Relaxed surfaces of SrNdCrO4 (I4mm)

Miller indices refer to the conventional cell with roughly a = 3.9 Å, c = 12.4 Å. A slab's termination, or an adsorbate's site, needn't be the most stable one. Unless it was free, the lattice is the bulk crystal's, which may come from another functional.

A (100) slab (8 Cr, 8 Nd, 32 O and 8 Sr atoms), relaxed in r2SCAN with the first 28 atoms held:
56
Lattice="7.6751 0 0 0 12.3158 0 0 0 21.2763" pbc="T T F"
O 1.918 0.332 9.679
O 5.756 0.332 9.679
Nd 1.918 2.674 9.679
Nd 5.756 2.674 9.679
O 3.837 4.305 9.679
O 7.674 4.305 9.679
Sr 1.918 6.146 9.679
Sr 5.756 6.146 9.679
O 1.918 8.545 9.679
O 5.756 8.545 9.679
O 3.837 10.463 9.679
O 7.674 10.463 9.679
Cr 1.918 10.573 9.679
Cr 5.756 10.573 9.679
O 3.837 2.387 11.598
O 7.674 2.387 11.598
O 1.918 4.305 11.598
O 5.755 4.305 11.598
Cr 3.837 4.415 11.598
Cr 7.674 4.415 11.598
O 3.837 6.49 11.598
O 7.674 6.49 11.598
Nd 3.837 8.831 11.598
Nd 7.674 8.831 11.598
O 1.918 10.463 11.598
O 5.755 10.463 11.598
Sr 3.837 12.304 11.598
Sr 7.674 12.304 11.598
O 1.918 10.359 7.637
O 5.756 10.359 7.637
O 1.918 4.331 7.809
O 5.756 4.331 7.809
Cr 3.837 4.372 7.846
Cr 7.674 4.372 7.846
Sr 0 0.039 7.949
Sr 3.837 0.039 7.949
O 3.837 6.549 8.005
O 7.674 6.549 8.005
Nd 3.837 8.753 7.997
Nd 7.674 8.753 7.997
O 3.837 2.345 8.112
O 7.674 2.345 8.112
O 1.918 8.503 13.164
O 5.756 8.503 13.164
O 1.918 0.391 13.271
O 5.755 0.391 13.271
Nd 1.918 2.595 13.279
Nd 5.755 2.595 13.279
Sr 1.917 6.196 13.327
Sr 5.755 6.196 13.327
Cr 1.918 10.529 13.43
Cr 5.755 10.529 13.43
O 3.836 10.489 13.468
O 7.674 10.489 13.468
O 3.836 4.201 13.64
O 7.674 4.201 13.64

A (100) slab with OH added as an adsorbate (8 Cr, 1 H, 8 Nd, 33 O and 8 Sr atoms, net moment 0.7 μB), relaxed in r2SCAN with the first 28 atoms held:
58
Lattice="7.6751 0 0 0 12.3158 0 0 0 21.2763" pbc="T T F"
O 1.918 10.359 6.387
O 5.756 10.359 6.387
O 1.918 4.331 6.559
O 5.756 4.331 6.559
Cr 3.837 4.372 6.596
Cr 7.674 4.372 6.596
Sr 0 0.039 6.699
Sr 3.837 0.039 6.699
Nd 3.837 8.753 6.747
Nd 7.674 8.753 6.747
O 3.837 6.549 6.755
O 7.674 6.549 6.755
O 3.837 2.345 6.862
O 7.674 2.345 6.862
O 1.918 0.332 8.429
O 5.756 0.332 8.429
Nd 1.918 2.674 8.429
Nd 5.756 2.674 8.429
O 3.837 4.305 8.429
O 7.674 4.305 8.429
Sr 1.918 6.146 8.429
Sr 5.756 6.146 8.429
O 1.918 8.545 8.429
O 5.756 8.545 8.429
O 3.837 10.463 8.429
O 7.674 10.463 8.429
Cr 1.918 10.573 8.429
Cr 5.756 10.573 8.429
O 5.762 10.537 10.349
O 1.912 10.554 10.344
Sr 3.859 0.01 10.389
O 3.803 2.378 10.386
O 1.916 4.326 10.406
O 5.757 4.287 10.417
Cr 7.674 4.441 10.427
Sr 7.652 12.303 10.388
O 0.017 2.398 10.488
Cr 3.836 4.347 10.466
O 3.851 6.428 10.55
O 7.66 6.464 10.454
Nd 0.002 8.818 10.535
Nd 3.836 8.806 10.545
O 1.91 8.545 11.943
O 5.766 8.557 11.992
O 1.956 0.241 12.091
O 5.718 0.296 12.077
Nd 1.809 2.601 12.186
Nd 5.886 2.566 12.212
Sr 5.761 6.149 12.17
Sr 1.92 6.158 12.169
Cr 5.751 10.621 12.207
Cr 1.924 10.695 12.173
O 3.784 10.512 12.291
O 0.054 10.556 12.301
O 0.018 4.413 12.384
O 3.822 4.158 12.467
O 0.028 1.98 13.634
H 0.023 1.026 13.773

A (100) slab with OH added as an adsorbate (8 Cr, 1 H, 8 Nd, 33 O and 8 Sr atoms), relaxed in r2SCAN with the first 28 atoms held:
58
Lattice="7.6751 0 0 0 12.3158 0 0 0 21.2763" pbc="T T F"
O 1.918 10.359 6.387
O 5.756 10.359 6.387
O 1.918 4.331 6.559
O 5.756 4.331 6.559
Cr 3.837 4.372 6.596
Cr 7.674 4.372 6.596
Sr 0 0.039 6.699
Sr 3.837 0.039 6.699
Nd 3.837 8.753 6.747
Nd 7.674 8.753 6.747
O 3.837 6.549 6.755
O 7.674 6.549 6.755
O 3.837 2.345 6.862
O 7.674 2.345 6.862
O 1.918 0.332 8.429
O 5.756 0.332 8.429
Nd 1.918 2.674 8.429
Nd 5.756 2.674 8.429
O 3.837 4.305 8.429
O 7.674 4.305 8.429
Sr 1.918 6.146 8.429
Sr 5.756 6.146 8.429
O 1.918 8.545 8.429
O 5.756 8.545 8.429
O 3.837 10.463 8.429
O 7.674 10.463 8.429
Cr 1.918 10.573 8.429
Cr 5.756 10.573 8.429
O 0 2.365 10.341
O 1.911 10.583 10.335
O 5.763 10.582 10.336
O 3.835 2.379 10.4
O 1.918 4.296 10.402
O 5.755 4.295 10.401
Cr 7.674 4.375 10.435
Sr 3.837 12.298 10.394
Sr 7.674 12.297 10.395
Cr 3.836 4.417 10.466
O 3.837 6.415 10.538
O 7.674 6.403 10.525
Nd -0.001 8.78 10.583
Nd 3.838 8.769 10.56
O 1.943 8.592 11.939
O 5.731 8.591 11.94
O 1.912 0.329 12.094
O 5.761 0.331 12.093
Nd 1.926 2.59 12.081
Nd 5.748 2.592 12.081
Cr 1.921 10.642 12.172
Cr 5.752 10.641 12.172
O 0 10.517 12.3
O 3.835 10.548 12.283
O 7.673 4.004 12.41
Sr 1.807 6.198 12.367
Sr 5.87 6.196 12.371
O 3.837 4.088 12.467
O 0.002 6.738 13.828
H 0.004 7.649 14.133

A (100) slab with OH added as an adsorbate (8 Cr, 1 H, 8 Nd, 33 O and 8 Sr atoms, net moment 0.8 μB), relaxed in r2SCAN with the first 28 atoms held:
58
Lattice="7.6751 0 0 0 12.3158 0 0 0 21.2763" pbc="T T F"
O 1.918 10.359 6.387
O 5.756 10.359 6.387
O 1.918 4.331 6.559
O 5.756 4.331 6.559
Cr 3.837 4.372 6.596
Cr 7.674 4.372 6.596
Sr 0 0.039 6.699
Sr 3.837 0.039 6.699
Nd 3.837 8.753 6.747
Nd 7.674 8.753 6.747
O 3.837 6.549 6.755
O 7.674 6.549 6.755
O 3.837 2.345 6.862
O 7.674 2.345 6.862
O 1.918 0.332 8.429
O 5.756 0.332 8.429
Nd 1.918 2.674 8.429
Nd 5.756 2.674 8.429
O 3.837 4.305 8.429
O 7.674 4.305 8.429
Sr 1.918 6.146 8.429
Sr 5.756 6.146 8.429
O 1.918 8.545 8.429
O 5.756 8.545 8.429
O 3.837 10.463 8.429
O 7.674 10.463 8.429
Cr 1.918 10.573 8.429
Cr 5.756 10.573 8.429
O 1.918 10.547 10.347
O 3.931 2.384 10.435
O 7.579 2.384 10.436
O 1.918 4.277 10.431
Cr 3.839 4.388 10.44
O 5.755 4.358 10.369
Cr 7.671 4.389 10.44
O 5.756 10.553 10.355
Sr 3.862 12.314 10.382
Sr 7.65 12.314 10.382
O 0.013 6.437 10.531
O 3.822 6.436 10.532
Nd 0.011 8.811 10.555
Nd 3.824 8.81 10.556
O 1.918 8.526 11.95
O 5.756 8.565 11.993
O 1.919 0.258 12.056
O 5.755 0.319 12.113
Nd 5.755 2.599 12.083
Sr 1.917 6.136 12.195
Sr 5.755 6.15 12.174
Cr 5.755 10.633 12.215
Cr 1.918 10.726 12.176
Nd 1.916 2.621 12.323
O 0.058 10.544 12.293
O 3.778 10.544 12.292
O 3.889 4.225 12.408
O 7.619 4.226 12.407
O 1.911 2.673 14.477
H 1.917 2.708 15.43

A (100) slab with OH added as an adsorbate (8 Cr, 1 H, 8 Nd, 33 O and 8 Sr atoms, net moment 0.7 μB), relaxed in r2SCAN with the first 28 atoms held:
58
Lattice="7.6751 0 0 0 12.3158 0 0 0 21.2763" pbc="T T F"
O 1.918 10.359 6.387
O 5.756 10.359 6.387
O 1.918 4.331 6.559
O 5.756 4.331 6.559
Cr 3.837 4.372 6.596
Cr 7.674 4.372 6.596
Sr 0 0.039 6.699
Sr 3.837 0.039 6.699
Nd 3.837 8.753 6.747
Nd 7.674 8.753 6.747
O 3.837 6.549 6.755
O 7.674 6.549 6.755
O 3.837 2.345 6.862
O 7.674 2.345 6.862
O 1.918 0.332 8.429
O 5.756 0.332 8.429
Nd 1.918 2.674 8.429
Nd 5.756 2.674 8.429
O 3.837 4.305 8.429
O 7.674 4.305 8.429
Sr 1.918 6.146 8.429
Sr 5.756 6.146 8.429
O 1.918 8.545 8.429
O 5.756 8.545 8.429
O 3.837 10.463 8.429
O 7.674 10.463 8.429
Cr 1.918 10.573 8.429
Cr 5.756 10.573 8.429
O 1.917 4.342 10.313
O 0.058 2.377 10.397
O 3.776 2.378 10.405
Cr 0.012 4.391 10.42
Cr 3.821 4.39 10.429
O 1.919 10.548 10.359
O 5.756 10.569 10.363
Sr 0.015 12.305 10.388
Sr 3.822 12.307 10.392
O 5.754 4.279 10.476
O 7.667 6.425 10.548
O 3.845 6.421 10.558
Nd 3.858 8.794 10.58
Nd 7.656 8.798 10.575
Nd 1.91 2.584 12.04
O 5.759 8.524 11.969
O 1.918 8.556 12
O 1.918 0.302 12.123
O 5.758 0.285 12.15
Sr 1.915 6.133 12.175
Cr 1.919 10.625 12.219
Cr 5.756 10.732 12.201
Nd 5.766 2.716 12.274
Sr 5.776 6.089 12.332
O 3.896 10.542 12.308
O 7.617 10.543 12.306
O 0.135 4.176 12.359
O 3.679 4.169 12.384
O 5.799 4.047 14.151
H 4.956 4.061 14.612

A (100) slab (8 Cr, 8 Nd, 32 O and 8 Sr atoms), relaxed in r2SCAN with the first 28 atoms held:
56
Lattice="7.6751 0 0 0 12.3158 0 0 0 21.2763" pbc="T T F"
O 1.918 10.359 6.387
O 5.756 10.359 6.387
O 1.918 4.331 6.559
O 5.756 4.331 6.559
Cr 3.837 4.372 6.596
Cr 7.674 4.372 6.596
Sr 0 0.039 6.699
Sr 3.837 0.039 6.699
Nd 3.837 8.753 6.747
Nd 7.674 8.753 6.747
O 3.837 6.549 6.755
O 7.674 6.549 6.755
O 3.837 2.345 6.862
O 7.674 2.345 6.862
O 1.918 0.332 8.429
O 5.756 0.332 8.429
Nd 1.918 2.674 8.429
Nd 5.756 2.674 8.429
O 3.837 4.305 8.429
O 7.674 4.305 8.429
Sr 1.918 6.146 8.429
Sr 5.756 6.146 8.429
O 1.918 8.545 8.429
O 5.756 8.545 8.429
O 3.837 10.463 8.429
O 7.674 10.463 8.429
Cr 1.918 10.573 8.429
Cr 5.756 10.573 8.429
O 1.918 10.547 10.35
O 5.756 10.551 10.35
O 1.918 4.319 10.404
O 5.755 4.311 10.402
Cr 0 4.4 10.434
Cr 3.836 4.399 10.433
Sr 0 12.289 10.416
Sr 3.837 12.288 10.417
O 0.004 2.392 10.459
O 3.83 2.391 10.458
Nd -0.001 8.843 10.55
O 3.84 6.42 10.563
O 7.671 6.421 10.561
Nd 3.836 8.843 10.551
O 1.918 8.536 11.983
O 5.755 8.539 11.981
O 1.917 0.364 12.118
O 5.756 0.37 12.117
Nd 1.919 2.591 12.081
Nd 5.757 2.593 12.086
Sr 1.918 6.177 12.168
Sr 5.755 6.178 12.166
Cr 1.917 10.628 12.214
Cr 5.756 10.627 12.212
O 3.837 10.537 12.287
O 7.673 10.534 12.286
O 0 4.172 12.474
O 3.836 4.17 12.473

A (100) slab (8 Cr, 8 Nd, 32 O and 8 Sr atoms), relaxed in HSE06+D4 with the first 28 atoms held:
56
Lattice="7.6751 0 0 0 12.3158 0 0 0 21.2763" pbc="T T F"
O 1.918 10.359 6.387
O 5.756 10.359 6.387
O 1.918 4.331 6.559
O 5.756 4.331 6.559
Cr 3.837 4.372 6.596
Cr 7.674 4.372 6.596
Sr 0 0.039 6.699
Sr 3.837 0.039 6.699
Nd 3.837 8.753 6.747
Nd 7.674 8.753 6.747
O 3.837 6.549 6.755
O 7.674 6.549 6.755
O 3.837 2.345 6.862
O 7.674 2.345 6.862
O 1.918 0.332 8.429
O 5.756 0.332 8.429
Nd 1.918 2.674 8.429
Nd 5.756 2.674 8.429
O 3.837 4.305 8.429
O 7.674 4.305 8.429
Sr 1.918 6.146 8.429
Sr 5.756 6.146 8.429
O 1.918 8.545 8.429
O 5.756 8.545 8.429
O 3.837 10.463 8.429
O 7.674 10.463 8.429
Cr 1.918 10.573 8.429
Cr 5.756 10.573 8.429
O 1.918 10.551 10.333
O 5.755 10.551 10.333
O 3.836 2.39 10.436
O 7.674 2.39 10.436
O 1.918 4.31 10.386
O 5.755 4.31 10.386
Cr 3.837 4.394 10.416
Cr 7.674 4.394 10.416
Sr 3.837 12.289 10.398
Sr 7.674 12.289 10.398
O 3.837 6.414 10.549
O 7.674 6.414 10.549
Nd 3.837 8.844 10.535
Nd 7.674 8.844 10.535
O 1.918 8.54 11.945
O 5.755 8.54 11.945
Nd 1.918 2.585 12.044
Nd 5.755 2.585 12.044
O 1.918 0.369 12.08
O 5.755 0.369 12.08
Sr 1.918 6.181 12.127
Sr 5.755 6.181 12.127
O 3.836 10.536 12.248
O 7.674 10.536 12.248
Cr 1.918 10.63 12.183
Cr 5.755 10.63 12.183
O 3.836 4.154 12.44
O 7.674 4.154 12.44

A (100) slab with OH added as an adsorbate (8 Cr, 1 H, 8 Nd, 33 O and 8 Sr atoms, net moment 1 μB), relaxed in HSE06+D4 with the first 28 atoms held:
58
Lattice="7.6751 0 0 0 12.3158 0 0 0 21.2763" pbc="T T F"
O 1.918 10.359 6.387
O 5.756 10.359 6.387
O 1.918 4.331 6.559
O 5.756 4.331 6.559
Cr 3.837 4.372 6.596
Cr 7.674 4.372 6.596
Sr 0 0.039 6.699
Sr 3.837 0.039 6.699
Nd 3.837 8.753 6.747
Nd 7.674 8.753 6.747
O 3.837 6.549 6.755
O 7.674 6.549 6.755
O 3.837 2.345 6.862
O 7.674 2.345 6.862
O 1.918 0.332 8.429
O 5.756 0.332 8.429
Nd 1.918 2.674 8.429
Nd 5.756 2.674 8.429
O 3.837 4.305 8.429
O 7.674 4.305 8.429
Sr 1.918 6.146 8.429
Sr 5.756 6.146 8.429
O 1.918 8.545 8.429
O 5.756 8.545 8.429
O 3.837 10.463 8.429
O 7.674 10.463 8.429
Cr 1.918 10.573 8.429
Cr 5.756 10.573 8.429
Sr 3.874 0.018 10.347
O 5.764 10.538 10.338
O 1.911 10.576 10.332
Sr 7.639 12.31 10.345
O 3.779 2.372 10.39
O 1.915 4.329 10.395
Cr 3.836 4.342 10.439
O 5.757 4.268 10.415
Cr 7.673 4.438 10.399
O 7.653 6.463 10.445
O 0.025 2.394 10.481
O 3.86 6.426 10.544
Nd 0.005 8.812 10.506
Nd 3.834 8.798 10.518
O 1.911 8.545 11.882
O 5.719 0.283 12.047
O 5.765 8.571 11.963
O 1.955 0.19 12.081
Nd 1.815 2.639 12.148
Sr 5.767 6.15 12.131
Sr 1.917 6.166 12.125
Cr 1.925 10.728 12.128
Nd 5.898 2.562 12.182
Cr 5.751 10.619 12.177
O 0.087 10.548 12.261
O 3.756 10.505 12.25
O 3.813 4.144 12.446
O 0.032 4.406 12.359
O 0.048 1.966 13.582
H 0.042 1.016 13.727
